Relaxed structures from a DFT study of F on C's site at the C core of the basal 30° Shockley partial in SiC (P63mc)

They can include metastable forms and reference structures, such as a clean host or a free molecule. Learned potentials proposed many of the starting structures, and made any amorphous part.

The defect in the dipole's cell (C447FSi448, charge +1), relaxed in r2SCAN:
896
Lattice="19.1785 -20.1684 -0.681 18.2296 20.1684 0.7312 0 0 12.3107" pbc="T T T"
Si 20.829 -2.202 0.13
C 15.4 -0.349 0.066
C 17.265 -17.958 0.193
Si 20.828 -17.333 0.196
C 20.881 -15.441 0.25
C 20.903 -5.355 0.241
Si 19.116 -4.735 0.229
C 19.061 -2.838 0.155
C 24.435 -2.8 0.183
Si 15.52 -2.247 0.194
Si 26.213 -2.137 0.195
C 15.549 -15.435 0.286
Si 19.108 -14.81 0.261
C 19.138 -12.914 0.291
C 24.495 -12.92 0.314
Si 15.584 -12.292 0.325
Si 20.922 -12.29 0.292
C 15.593 -10.405 0.325
C 20.932 -10.398 0.302
Si 17.372 -9.779 0.303
Si 22.714 -9.762 0.323
C 17.368 -7.885 0.285
C 22.709 -7.861 0.316
Si 15.591 -7.277 0.303
Si 20.923 -7.247 0.283
C 15.577 -5.389 0.275
Si 13.801 -4.801 0.337
Si 24.478 -4.696 0.277
C 13.771 -2.897 0.303
C 13.804 -12.904 0.365
C 10.257 -10.388 0.43
C 26.286 -10.402 0.382
Si 12.036 -9.776 0.378
Si 28.069 -9.767 0.448
C 12.035 -7.89 0.36
Si 10.254 -7.28 0.421
Si 26.287 -7.211 0.39
C 10.255 -5.399 0.436
C 26.283 -5.299 0.357
C 28.068 -7.856 0.475
Si 8.475 -4.777 0.516
Si 29.897 -4.699 0.542
Si 10.23 -2.286 0.515
Si 11.574 0.392 0.49
C 31.674 -5.352 0.596
C 8.481 -2.906 0.577
C 29.941 -2.802 0.603
C 10.153 -0.501 0.637
C 3.223 -2.842 0.67
Si 5.002 -2.216 0.658
Si 31.754 -2.192 0.69
C 5.077 -0.321 0.748
Si 8.568 0.267 0.742
C 31.879 -0.298 0.838
Si 3.323 0.313 0.776
Si 35.417 0.32 0.84
Si 30.142 0.344 0.91
C 3.418 2.205 0.875
Si 7.016 2.809 0.946
C 8.797 2.146 1.003
C 30.2 2.242 1.025
Si 33.736 2.844 0.962
C 7.072 4.7 0.997
Si 5.288 5.348 0.966
Si 7.106 7.864 1.039
Si 28.48 2.972 1.142
Si 10.685 5.298 1.118
Si 32.015 5.373 1.07
C 10.687 7.209 1.119
C 12.493 4.684 1.245
C 28.489 4.828 1.163
Si 26.71 5.422 1.24
C 26.708 7.3 1.232
Si 12.469 7.851 1.197
Si 28.487 7.905 1.174
C 12.464 9.749 1.21
Si 24.927 10.403 1.23
C 24.931 12.286 1.227
Si 12.473 12.922 1.246
C 24.999 2.253 1.313
C 17.864 4.721 1.348
C 23.182 4.753 1.319
Si 16.077 5.343 1.315
Si 21.406 5.374 1.338
C 16.05 7.237 1.273
C 21.384 7.265 1.306
Si 17.828 7.874 1.298
Si 23.155 7.899 1.283
C 17.817 9.762 1.29
C 23.15 9.778 1.267
Si 14.248 10.388 1.258
Si 19.597 10.399 1.292
C 14.253 12.287 1.28
C 19.604 12.291 1.302
Si 17.828 12.914 1.309
Si 23.16 12.913 1.273
C 17.853 14.803 1.341
C 23.178 14.796 1.306
Si 16.081 15.437 1.34
Si 21.412 15.434 1.341
Si 25.078 0.353 1.435
C 14.349 2.182 1.415
C 19.707 2.213 1.421
Si 12.542 2.807 1.35
Si 17.923 2.836 1.419
Si 23.226 2.866 1.368
C 16.131 17.332 1.402
Si 17.921 17.963 1.42
C 23.346 -0.298 1.523
Si 19.819 0.319 1.528
C 17.998 19.858 1.498
C 18.066 -0.327 1.566
Si 14.496 0.294 1.602
C 19.925 -17.959 1.722
Si 18.161 -17.33 1.74
C 16.409 -2.855 1.732
C 21.736 -2.824 1.692
Si 18.167 -2.218 1.684
Si 23.508 -2.182 1.687
C 12.767 -0.382 1.707
C 18.211 -15.44 1.794
Si 16.443 -14.807 1.825
Si 21.782 -14.811 1.799
C 21.813 -12.913 1.829
Si 18.25 -12.293 1.835
C 18.261 -10.404 1.84
Si 20.04 -9.771 1.838
C 20.035 -7.874 1.824
Si 18.255 -7.261 1.817
C 18.236 -5.37 1.78
C 23.586 -5.335 1.818
Si 16.456 -4.753 1.798
Si 21.789 -4.72 1.774
C 27.208 -2.721 1.814
Si 12.845 -2.269 1.837
C 16.469 -12.914 1.855
Si 12.923 -12.278 1.915
Si 23.601 -12.29 1.851
C 12.928 -10.399 1.908
C 23.609 -10.394 1.868
Si 14.706 -9.782 1.869
Si 25.393 -9.758 1.912
C 14.704 -7.892 1.85
C 25.389 -7.847 1.918
Si 12.923 -7.289 1.892
Si 23.601 -7.231 1.86
C 12.914 -5.41 1.881
Si 27.194 -4.654 1.902
Si 9.364 -9.774 1.977
C 9.364 -7.895 1.965
Si 7.588 -7.275 2.029
Si 28.967 -7.223 2.031
C 28.977 -5.318 2.05
Si 11.135 -4.796 1.975
C 11.117 -2.917 2.014
C 7.596 -5.401 2.058
Si 5.834 -4.748 2.116
Si 7.635 -2.245 2.15
Si 29.054 -2.159 2.143
Si 32.582 -4.723 2.159
C 5.861 -2.858 2.181
C 32.632 -2.827 2.228
Si 2.347 -2.207 2.221
Si 34.431 -2.202 2.268
C 7.702 -0.351 2.279
C 2.417 -0.312 2.297
Si 0.663 0.318 2.318
Si 5.961 0.298 2.317
Si 27.637 0.551 2.347
C 34.518 -0.307 2.367
Si 32.76 0.328 2.403
Si 4.323 2.83 2.435
C 29.274 -0.294 2.455
C 6.096 2.189 2.453
C 32.842 2.219 2.496
C 4.381 4.721 2.489
Si 9.752 2.734 2.612
Si 31.091 2.86 2.566
C 9.784 4.649 2.623
C 31.123 4.75 2.615
Si 7.988 5.316 2.558
C 8.004 7.226 2.583
Si 9.788 7.852 2.649
C 27.619 2.37 2.705
Si 29.369 5.418 2.695
C 29.375 7.296 2.704
C 9.786 9.756 2.676
Si 11.568 10.393 2.74
Si 25.853 2.919 2.823
C 25.826 4.792 2.797
Si 13.396 5.334 2.788
Si 24.055 5.398 2.843
C 13.374 7.229 2.751
C 18.72 7.253 2.844
C 24.042 7.283 2.82
Si 15.154 7.865 2.802
Si 20.494 7.885 2.843
Si 25.817 7.905 2.778
C 15.144 9.755 2.802
C 20.486 9.77 2.829
C 25.815 9.78 2.761
Si 16.926 10.394 2.827
Si 22.263 10.405 2.811
C 11.57 12.299 2.769
C 16.932 12.289 2.842
C 22.269 12.293 2.815
Si 15.153 12.914 2.829
Si 20.496 12.916 2.842
C 11.6 2.118 2.858
C 22.358 2.23 2.926
Si 15.252 2.826 2.943
Si 20.582 2.848 2.947
C 15.191 4.711 2.856
C 20.527 4.735 2.888
Si 18.748 5.361 2.882
C 15.179 14.806 2.862
C 20.518 14.802 2.874
Si 18.75 15.436 2.89
C 18.795 17.329 2.949
C 26.056 -0.247 2.988
Si 22.453 0.335 3.042
C 17.046 2.203 2.967
C 15.438 -0.341 3.123
C 20.706 -0.313 3.086
Si 17.174 0.309 3.087
C 19.06 -2.838 3.236
Si 20.826 -2.201 3.21
C 17.265 -17.957 3.27
Si 20.824 -17.331 3.275
C 20.879 -15.44 3.328
Si 19.107 -14.809 3.339
C 15.578 -5.386 3.349
C 20.903 -5.355 3.32
Si 19.116 -4.735 3.308
C 13.773 -2.884 3.343
C 24.451 -2.787 3.259
Si 15.514 -2.231 3.261
Si 26.24 -2.117 3.279
Si 11.773 0.225 3.273
C 15.549 -15.435 3.363
C 13.805 -12.905 3.443
C 19.137 -12.914 3.369
C 24.495 -12.92 3.391
Si 15.584 -12.293 3.403
Si 20.922 -12.29 3.369
C 15.595 -10.408 3.402
C 20.932 -10.398 3.38
Si 17.372 -9.778 3.38
Si 22.714 -9.763 3.401
C 12.035 -7.901 3.44
C 17.369 -7.885 3.362
C 22.708 -7.862 3.394
Si 15.592 -7.273 3.379
Si 20.923 -7.247 3.362
C 26.285 -5.299 3.433
Si 13.8 -4.777 3.394
Si 24.484 -4.69 3.354
C 10.255 -10.39 3.508
C 26.287 -10.401 3.46
Si 12.037 -9.782 3.456
Si 28.069 -9.765 3.525
Si 10.251 -7.299 3.497
Si 26.287 -7.21 3.467
C 10.249 -5.434 3.509
C 28.068 -7.855 3.551
Si 8.477 -4.791 3.595
Si 29.895 -4.7 3.625
Si 10.236 -2.333 3.61
C 31.673 -5.352 3.674
C 8.476 -2.915 3.66
C 3.213 -2.845 3.747
C 29.937 -2.804 3.693
Si 4.986 -2.218 3.736
Si 31.749 -2.188 3.775
C 5.043 -0.323 3.825
C 31.859 -0.294 3.934
Si 3.304 0.315 3.851
Si 8.568 0.258 3.862
Si 35.419 0.32 3.917
Si 30.102 0.352 4.006
C 3.412 2.206 3.954
Si 7.018 2.807 4.024
Si 33.736 2.845 4.039
Si 5.289 5.347 4.043
C 8.802 2.139 4.085
C 30.203 2.24 4.11
C 7.074 4.699 4.075
Si 32.016 5.373 4.147
Si 7.106 7.864 4.116
C 10.21 -0.513 4.155
Si 28.474 2.928 4.228
C 28.484 4.804 4.245
Si 10.692 5.302 4.188
C 10.689 7.214 4.195
C 12.5 4.685 4.309
Si 26.711 5.416 4.318
C 26.708 7.295 4.31
Si 12.47 7.858 4.274
Si 28.486 7.905 4.252
C 12.464 9.754 4.288
C 23.149 9.778 4.345
Si 14.249 10.39 4.335
Si 24.926 10.401 4.308
C 24.93 12.283 4.307
Si 12.473 12.922 4.324
C 24.998 2.262 4.388
Si 12.54 2.794 4.39
Si 23.226 2.867 4.444
C 17.866 4.724 4.429
C 23.181 4.754 4.397
Si 16.08 5.352 4.395
Si 21.405 5.374 4.416
C 16.052 7.244 4.353
C 21.383 7.265 4.384
Si 17.829 7.877 4.377
Si 23.154 7.898 4.361
C 17.818 9.764 4.368
Si 19.598 10.4 4.37
C 14.254 12.289 4.358
C 19.605 12.292 4.38
Si 17.829 12.915 4.387
Si 23.158 12.91 4.351
C 17.853 14.803 4.42
C 23.173 14.793 4.383
Si 16.082 15.437 4.417
Si 21.408 15.432 4.419
Si 25.117 0.37 4.496
C 14.362 2.186 4.476
C 19.709 2.214 4.501
Si 17.926 2.838 4.497
C 16.132 17.332 4.479
Si 17.921 17.963 4.498
C 18.062 -0.323 4.648
C 23.366 -0.289 4.584
Si 14.553 0.294 4.639
Si 19.813 0.32 4.61
C 17.999 19.858 4.577
C 12.864 -0.381 4.707
C 19.924 -17.959 4.801
Si 18.16 -17.33 4.819
C 16.403 -2.849 4.81
C 21.739 -2.821 4.768
Si 18.161 -2.213 4.762
Si 23.512 -2.174 4.76
C 18.21 -15.44 4.873
Si 16.442 -14.808 4.903
Si 21.781 -14.81 4.877
C 16.468 -12.914 4.934
C 21.813 -12.912 4.907
Si 18.25 -12.293 4.914
Si 23.601 -12.292 4.928
C 18.26 -10.404 4.919
C 23.609 -10.394 4.946
Si 14.709 -9.784 4.946
Si 20.04 -9.771 4.916
C 14.71 -7.899 4.926
C 20.034 -7.874 4.902
Si 18.253 -7.259 4.895
Si 23.601 -7.23 4.936
C 12.935 -5.426 4.95
C 18.233 -5.368 4.858
C 23.587 -5.335 4.892
Si 16.452 -4.746 4.872
Si 21.791 -4.718 4.85
C 27.2 -2.731 4.896
Si 12.883 -2.277 4.879
Si 12.923 -12.278 4.993
C 12.93 -10.4 4.987
Si 25.393 -9.757 4.989
C 9.363 -7.898 5.048
C 25.39 -7.846 4.996
Si 12.934 -7.296 4.965
Si 11.158 -4.847 5.027
Si 27.191 -4.657 4.98
C 11.177 -3.015 5.032
Si 9.364 -9.775 5.058
Si 7.588 -7.277 5.109
Si 28.966 -7.225 5.11
C 7.593 -5.403 5.137
C 28.975 -5.322 5.128
Si 5.829 -4.753 5.192
Si 32.584 -4.725 5.236
Si 7.603 -2.247 5.218
Si 29.024 -2.148 5.222
C 5.844 -2.866 5.255
C 32.637 -2.829 5.304
Si 2.347 -2.208 5.302
Si 34.433 -2.202 5.345
C 7.611 -0.353 5.328
C 2.417 -0.312 5.382
C 34.525 -0.307 5.443
Si 0.662 0.318 5.4
Si 5.917 0.303 5.386
C 29.162 -0.263 5.516
Si 32.772 0.33 5.472
C 6.089 2.191 5.528
Si 4.32 2.834 5.512
C 32.846 2.22 5.574
Si 31.095 2.863 5.641
C 4.38 4.723 5.566
Si 7.993 5.316 5.633
Si 9.783 2.744 5.672
C 9.791 4.657 5.694
C 31.124 4.752 5.692
C 8.005 7.226 5.66
Si 9.788 7.855 5.724
C 27.59 2.373 5.778
Si 29.37 5.42 5.764
C 13.374 7.235 5.826
C 29.376 7.297 5.779
C 9.786 9.758 5.753
C 25.814 9.779 5.839
Si 11.569 10.393 5.819
C 11.57 12.299 5.848
C 10.25 -0.519 5.91
C 11.639 2.157 5.913
Si 25.838 2.93 5.898
C 15.189 4.714 5.934
C 25.821 4.799 5.877
Si 13.395 5.341 5.856
Si 24.051 5.402 5.921
C 18.72 7.253 5.923
C 24.04 7.285 5.898
Si 15.154 7.867 5.881
Si 20.494 7.885 5.921
Si 25.816 7.904 5.855
C 15.145 9.757 5.881
C 20.486 9.77 5.907
Si 16.927 10.394 5.905
Si 22.263 10.404 5.889
C 16.933 12.289 5.92
C 22.269 12.292 5.894
Si 15.154 12.914 5.907
Si 20.496 12.916 5.92
C 15.18 14.805 5.94
C 25.949 -0.285 6.045
C 17.041 2.205 6.046
C 22.361 2.23 6.005
Si 15.245 2.829 6.008
Si 20.583 2.848 6.025
C 20.528 4.735 5.967
Si 18.748 5.361 5.961
C 20.518 14.802 5.954
Si 18.749 15.436 5.969
C 18.794 17.33 6.028
Si 11.88 0.269 6.119
Si 22.465 0.336 6.112
Si 27.591 0.554 6.141
C 15.421 -0.332 6.219
C 20.714 -0.313 6.163
Si 17.165 0.312 6.169
C 17.264 -17.958 6.349
C 19.061 -2.837 6.313
C 24.435 -2.8 6.338
Si 15.508 -2.224 6.34
Si 20.828 -2.201 6.287
Si 20.826 -17.332 6.353
C 15.549 -15.435 6.442
C 20.881 -15.441 6.406
Si 19.108 -14.81 6.416
C 19.138 -12.914 6.447
Si 20.923 -12.29 6.447
C 17.367 -7.883 6.44
Si 20.923 -7.247 6.439
C 15.573 -5.381 6.426
C 20.903 -5.355 6.397
Si 19.116 -4.734 6.384
Si 24.478 -4.696 6.432
C 13.763 -2.868 6.43
Si 26.212 -2.137 6.351
C 13.804 -12.904 6.522
C 24.497 -12.923 6.468
Si 15.584 -12.292 6.482
Si 26.284 -12.302 6.511
C 15.594 -10.407 6.482
C 20.932 -10.398 6.458
C 26.286 -10.4 6.537
Si 12.037 -9.78 6.534
Si 17.371 -9.777 6.458
Si 22.714 -9.763 6.478
C 12.036 -7.897 6.515
C 22.709 -7.861 6.472
Si 15.589 -7.27 6.454
Si 26.287 -7.211 6.546
C 26.283 -5.299 6.512
Si 13.796 -4.767 6.465
Si 10.259 -2.326 6.501
C 10.257 -10.39 6.587
Si 28.069 -9.766 6.603
C 28.068 -7.855 6.63
Si 10.253 -7.293 6.577
C 10.253 -5.424 6.582
Si 8.483 -4.781 6.663
Si 29.897 -4.699 6.698
C 8.495 -2.901 6.708
C 31.674 -5.352 6.751
C 3.218 -2.844 6.828
C 29.941 -2.802 6.758
Si 4.994 -2.218 6.817
Si 31.754 -2.193 6.845
Si 8.663 0.242 6.784
C 5.055 -0.324 6.914
Si 3.311 0.314 6.939
C 31.879 -0.298 6.993
Si 35.416 0.32 6.997
C 3.416 2.205 7.032
Si 30.142 0.344 7.066
C 8.838 2.125 7.138
Si 7.033 2.792 7.091
Si 33.735 2.844 7.118
C 7.082 4.691 7.149
Si 5.293 5.342 7.119
C 30.2 2.242 7.181
Si 32.015 5.373 7.226
Si 28.48 2.972 7.297
C 28.489 4.828 7.319
Si 10.687 5.314 7.263
C 10.686 7.22 7.272
Si 28.487 7.904 7.33
Si 12.53 2.841 7.436
C 12.498 4.712 7.383
Si 26.709 5.421 7.396
C 16.049 7.24 7.434
C 26.707 7.299 7.388
Si 12.47 7.854 7.353
Si 23.154 7.899 7.439
C 12.465 9.752 7.367
C 17.817 9.762 7.446
C 23.15 9.778 7.423
Si 14.249 10.389 7.414
Si 19.597 10.399 7.448
Si 24.927 10.402 7.387
C 14.254 12.288 7.436
C 24.931 12.284 7.387
Si 12.473 12.922 7.402
Si 23.159 12.911 7.431
C 24.999 2.253 7.47
Si 23.226 2.866 7.525
C 17.863 4.723 7.508
C 23.182 4.753 7.476
Si 16.075 5.346 7.474
Si 21.406 5.374 7.494
C 21.383 7.265 7.463
Si 17.827 7.875 7.456
C 19.604 12.291 7.458
Si 17.828 12.915 7.465
C 17.853 14.803 7.498
C 23.176 14.794 7.464
Si 16.081 15.437 7.496
Si 21.41 15.432 7.498
Si 25.078 0.353 7.591
C 14.34 2.199 7.551
C 19.705 2.214 7.58
Si 17.921 2.837 7.573
C 16.131 17.332 7.558
Si 17.92 17.963 7.578
C 18.062 -0.327 7.723
C 23.347 -0.298 7.679
Si 14.484 0.314 7.706
Si 19.816 0.32 7.686
C 17.995 19.858 7.658
C 21.736 -2.824 7.848
Si 18.162 -2.217 7.838
Si 23.508 -2.182 7.843
C 12.743 -0.347 7.761
C 19.925 -17.959 7.878
Si 18.161 -17.33 7.896
C 18.232 -5.368 7.935
Si 16.453 -4.749 7.944
Si 21.789 -4.72 7.929
C 16.4 -2.852 7.886
Si 12.834 -2.242 7.941
C 18.211 -15.44 7.95
Si 16.443 -14.807 7.981
Si 21.786 -14.814 7.953
C 16.469 -12.914 8.012
C 21.815 -12.915 7.984
Si 18.25 -12.293 7.991
Si 23.602 -12.292 8.005
C 18.26 -10.403 7.996
C 23.609 -10.395 8.023
Si 14.705 -9.778 8.023
Si 20.04 -9.77 7.994
C 14.701 -7.887 8.003
C 20.034 -7.873 7.98
Si 12.922 -7.28 8.039
Si 18.253 -7.259 7.971
Si 23.601 -7.23 8.015
C 12.911 -5.394 8.021
C 23.586 -5.335 7.973
C 27.209 -2.721 7.97
Si 12.923 -12.277 8.071
C 12.928 -10.397 8.065
Si 9.365 -9.771 8.136
Si 25.393 -9.758 8.067
C 9.366 -7.891 8.128
C 25.389 -7.847 8.074
Si 11.132 -4.778 8.091
Si 27.194 -4.654 8.058
C 11.11 -2.886 8.081
Si 7.591 -7.269 8.186
Si 28.967 -7.224 8.187
C 7.604 -5.392 8.213
C 28.977 -5.319 8.205
Si 5.84 -4.745 8.269
Si 32.582 -4.723 8.315
C 5.878 -2.854 8.329
Si 7.659 -2.241 8.287
Si 29.054 -2.16 8.299
C 32.631 -2.827 8.384
Si 2.348 -2.208 8.38
Si 34.43 -2.202 8.424
C 7.776 -0.352 8.369
Si 6.005 0.291 8.441
C 2.417 -0.313 8.459
C 34.517 -0.307 8.524
Si 0.663 0.318 8.478
Si 27.637 0.551 8.502
C 29.274 -0.294 8.61
Si 32.76 0.328 8.559
C 6.115 2.181 8.601
Si 4.334 2.824 8.587
C 4.387 4.717 8.643
C 32.842 2.219 8.652
Si 9.737 2.78 8.741
Si 31.09 2.86 8.722
Si 7.983 5.326 8.711
C 8 7.232 8.737
C 9.774 4.676 8.77
C 31.123 4.75 8.771
Si 9.787 7.853 8.804
C 9.786 9.756 8.832
Si 11.535 0.414 8.899
C 11.583 2.236 8.946
C 27.62 2.369 8.86
Si 13.386 5.323 8.944
Si 29.369 5.418 8.85
C 13.371 7.222 8.911
C 29.375 7.297 8.861
Si 25.818 7.906 8.933
C 25.816 9.781 8.918
Si 11.569 10.392 8.897
C 11.57 12.298 8.925
Si 25.853 2.919 8.979
C 15.182 4.698 9.019
C 20.527 4.735 9.045
C 25.827 4.792 8.953
Si 18.747 5.361 9.039
Si 24.055 5.399 8.998
C 18.72 7.252 9.001
C 24.043 7.284 8.976
Si 15.151 7.863 8.961
Si 20.494 7.885 8.999
C 15.143 9.754 8.959
C 20.486 9.77 8.985
Si 16.925 10.392 8.982
Si 22.263 10.405 8.967
C 16.932 12.288 8.998
C 22.269 12.293 8.972
Si 15.153 12.914 8.985
Si 20.496 12.916 8.998
C 15.178 14.805 9.018
C 20.518 14.802 9.032
Si 18.75 15.436 9.047
C 26.056 -0.247 9.144
C 17.03 2.197 9.124
C 22.357 2.23 9.083
Si 15.232 2.814 9.082
Si 20.58 2.848 9.103
C 18.795 17.329 9.106
C 20.705 -0.314 9.243
Si 17.17 0.307 9.235
Si 22.453 0.335 9.198
C 15.398 -0.351 9.273
C 17.265 -17.958 9.426
Si 20.83 -17.334 9.429
C 19.058 -2.838 9.391
C 24.452 -2.787 9.415
Si 15.513 -2.245 9.412
Si 20.825 -2.202 9.365
Si 26.241 -2.117 9.435
C 15.549 -15.435 9.519
C 20.883 -15.442 9.483
Si 19.109 -14.811 9.493
C 19.139 -12.915 9.524
C 24.496 -12.921 9.547
Si 20.923 -12.291 9.524
C 20.932 -10.399 9.535
Si 17.371 -9.777 9.535
C 17.365 -7.881 9.517
C 22.708 -7.862 9.549
Si 15.587 -7.271 9.532
Si 20.923 -7.247 9.517
C 15.57 -5.379 9.502
C 20.902 -5.355 9.475
Si 13.792 -4.784 9.531
Si 19.114 -4.735 9.462
Si 24.484 -4.69 9.509
C 13.744 -2.86 9.494
C 13.805 -12.904 9.599
Si 15.584 -12.291 9.558
Si 26.283 -12.302 9.591
C 15.593 -10.404 9.558
C 26.286 -10.4 9.616
Si 12.036 -9.774 9.611
Si 22.714 -9.763 9.556
C 12.036 -7.887 9.593
Si 26.287 -7.211 9.622
C 26.285 -5.299 9.588
C 10.257 -10.386 9.665
Si 28.069 -9.767 9.681
C 28.068 -7.855 9.707
Si 10.256 -7.275 9.651
C 10.26 -5.392 9.659
Si 8.484 -4.766 9.747
Si 10.265 -2.271 9.661
C 10.301 -0.459 9.681
C 31.673 -5.353 9.83
Si 29.895 -4.7 9.78
C 8.508 -2.889 9.806
C 29.936 -2.804 9.848
C 3.226 -2.842 9.902
Si 5.007 -2.216 9.888
Si 31.748 -2.188 9.93
C 5.084 -0.322 9.965
Si 3.328 0.312 10.001
Si 8.663 0.268 9.981
C 31.858 -0.294 10.089
Si 35.419 0.32 10.073
C 3.422 2.203 10.106
Si 30.102 0.352 10.161
C 8.822 2.15 10.228
Si 7.027 2.803 10.176
Si 33.736 2.845 10.195
C 7.076 4.698 10.228
Si 5.291 5.345 10.198
C 30.203 2.24 10.265
Si 10.685 5.295 10.346
Si 32.016 5.373 10.303
Si 28.474 2.928 10.384
C 28.485 4.804 10.4
C 10.688 7.207 10.352
Si 12.468 7.851 10.432
Si 28.487 7.908 10.408
C 12.464 9.749 10.445
C 24.999 2.262 10.543
Si 12.5 2.748 10.549
C 12.49 4.65 10.474
Si 26.712 5.417 10.474
C 16.05 7.237 10.51
C 21.384 7.265 10.54
C 26.709 7.297 10.466
Si 17.828 7.874 10.533
Si 23.155 7.899 10.516
C 17.817 9.761 10.523
C 23.151 9.779 10.5
Si 14.248 10.388 10.491
Si 19.597 10.399 10.526
Si 24.927 10.404 10.463
C 14.253 12.287 10.514
C 19.603 12.291 10.535
C 24.932 12.287 10.462
Si 12.473 12.922 10.479
Si 17.828 12.914 10.543
Si 23.16 12.914 10.507
C 23.179 14.797 10.538
C 14.315 2.121 10.639
Si 23.227 2.867 10.599
C 17.862 4.72 10.584
C 23.182 4.755 10.552
Si 16.076 5.343 10.551
Si 21.406 5.375 10.571
C 17.853 14.803 10.575
Si 16.082 15.437 10.573
Si 21.413 15.434 10.574
C 16.132 17.332 10.635
C 23.366 -0.289 10.739
Si 25.117 0.37 10.651
C 19.703 2.212 10.656
Si 17.918 2.835 10.652
Si 17.921 17.963 10.654
C 17.999 19.858 10.734
C 18.05 -0.328 10.801
Si 14.656 0.297 10.805
Si 19.81 0.318 10.763
C 21.74 -2.821 10.922
Si 18.161 -2.219 10.916
Si 23.513 -2.174 10.915
C 19.928 -17.96 10.955
Si 18.163 -17.331 10.973
C 18.212 -15.44 11.027
Si 21.783 -14.812 11.032
Si 18.253 -7.26 11.05
C 18.23 -5.369 11.013
C 23.587 -5.335 11.047
Si 16.45 -4.754 11.027
Si 21.791 -4.719 11.005
C 16.395 -2.854 10.964
F 13.097 -0.59 10.962
Si 16.443 -14.808 11.058
C 16.469 -12.913 11.089
C 21.814 -12.913 11.062
Si 12.923 -12.276 11.148
Si 18.25 -12.293 11.068
Si 23.601 -12.291 11.084
C 12.928 -10.395 11.142
C 18.26 -10.404 11.073
C 23.609 -10.394 11.101
Si 14.705 -9.778 11.101
Si 20.04 -9.771 11.071
Si 25.393 -9.757 11.145
C 14.702 -7.887 11.082
C 20.034 -7.874 11.057
Si 12.923 -7.281 11.12
Si 23.601 -7.23 11.091
C 12.917 -5.388 11.109
Si 27.192 -4.658 11.136
C 27.2 -2.731 11.051
Si 12.889 -2.508 11.078
Si 9.366 -9.767 11.212
C 9.368 -7.884 11.201
C 25.39 -7.846 11.151
Si 11.127 -4.793 11.194
C 11.126 -2.885 11.217
Si 7.59 -7.269 11.262
Si 28.966 -7.225 11.265
C 7.601 -5.393 11.289
C 28.975 -5.323 11.284
Si 5.837 -4.745 11.347
Si 32.584 -4.725 11.391
C 5.869 -2.856 11.409
Si 7.641 -2.234 11.374
Si 29.024 -2.148 11.378
C 32.637 -2.83 11.459
Si 2.354 -2.207 11.455
Si 34.433 -2.202 11.5
C 2.431 -0.312 11.531
C 7.693 -0.342 11.47
Si 5.966 0.3 11.525
C 34.525 -0.307 11.598
Si 0.669 0.317 11.552
Si 32.772 0.33 11.627
C 29.161 -0.263 11.671
C 6.1 2.191 11.681
C 32.846 2.22 11.729
Si 4.327 2.83 11.666
C 4.382 4.721 11.722
Si 9.742 2.738 11.839
Si 31.095 2.863 11.796
C 31.124 4.752 11.847
Si 7.987 5.315 11.791
C 8.004 7.225 11.815
C 27.59 2.373 11.933
C 9.787 4.648 11.856
Si 29.37 5.421 11.919
C 29.376 7.298 11.934
Si 9.788 7.85 11.882
C 9.786 9.754 11.909
C 25.821 4.799 12.032
Si 13.385 5.316 12.017
C 13.37 7.217 11.984
Si 15.151 7.861 12.036
Si 25.818 7.907 12.01
C 15.142 9.752 12.035
C 25.817 9.783 11.994
Si 11.568 10.392 11.974
Si 22.263 10.405 12.044
C 11.57 12.298 12.003
C 22.27 12.294 12.048
C 11.617 2.119 12.106
Si 25.838 2.93 12.053
C 15.181 4.693 12.085
C 20.528 4.734 12.121
Si 18.748 5.36 12.115
Si 24.052 5.403 12.076
C 18.721 7.252 12.077
C 24.042 7.286 12.053
Si 20.495 7.885 12.076
C 20.486 9.77 12.062
Si 16.925 10.392 12.06
C 16.932 12.287 12.076
Si 15.153 12.913 12.063
Si 20.496 12.917 12.075
C 15.179 14.804 12.095
C 20.52 14.803 12.107
Si 18.751 15.436 12.124
C 25.949 -0.285 12.2
C 17.03 2.196 12.201
C 22.361 2.229 12.159
Si 15.231 2.811 12.184
Si 20.583 2.848 12.179
C 18.798 17.331 12.182
C 20.713 -0.314 12.315
Si 17.172 0.306 12.332
Si 22.465 0.335 12.265
Si 27.591 0.554 12.296
